Computed properties of PbPtO4 (I41md)

This crystal was built from SnPtO4 (I41md; itself a constructed crystal) by replacing Sn by Pb.

Our DFT code relaxed the cell in HSE06, with our DFT code's soft PAW datasets, plane waves to 420 eV, Gaussian smearing of 0.02 eV. A copy was also relaxed with r2SCAN (our DFT code), the machine-learned potential SevenNet-l3i5 and r2SCAN+rVV10 (our DFT code).

Computing times, on virtual CPUs of a shared AMD EPYC server
Method | k-points | One run
HSE06 (our DFT code) | 5×5×5 | 1.8 min on 2 CPUs
r2SCAN (our DFT code) | 5×5×5 | 31 s on 1 CPU
r2SCAN+rVV10 (our DFT code) | 5×5×5 | 18 s on 1 CPU
r2SCAN-L (VASP) | 5×5×5 | not given
DSH (our DFT code) | 3×3×3 | 61 s on 1 CPU
SevenNet-l3i5 | n/a | under 1 s on 1 CPU
One run is the wall time to compute the 12-atom cell from scratch, at fixed geometry with those k-points, plus any analysis of its bands, orbitals and charges, which differs between methods. One run of DSH (our DFT code) leaves out the run for its permittivity.

Spin-orbit coupling is left out of the properties listed below, though the crystal holds Pb and Pt.

Method | Band gap (eV) | Formation energy (eV/atom) | Volume per atom (Å³) | Highest TO phonon at Γ (cm⁻¹)
HSE06 | 1.96 | −0.598 | 12.18 | 760
r2SCAN | 0.66 | −0.765 | 12.40 | 732
SevenNet-l3i5 | n/a | −0.613 | 13.12 | 619
r2SCAN+rVV10 | 0.69 | −0.817 | 12.28 | n/a

In HSE06 the gap is indirect. Local-orbital PBEsol in the program CP2K disagrees on the band gap, giving 0.00 eV.

At 0 K, HSE06 finds no imaginary vibration at the zone centre, though PBEsol in our DFT code finds it unstable, with imaginary vibration at the zone centre (down to 125i cm⁻¹).

data_PbPtO4
_symmetry_space_group_name_H-M 'I41md'
_symmetry_Int_Tables_number 109
_cell_length_a 6.673
_cell_length_b 6.673
_cell_length_c 6.561
_cell_angle_alpha 90
_cell_angle_beta 90
_cell_angle_gamma 90
loop_
_atom_site_label
_atom_site_fract_x
_atom_site_fract_y
_atom_site_fract_z
O1 0.1954 0 0.509
O2 0 0.3144 0.2316
Pb1 0 0 0.2464
Pt1 0 0 0.7506

Pt has 6 O at 1.96 to 2.05 Å; Pb has 6 O at 2.10 to 2.16 Å.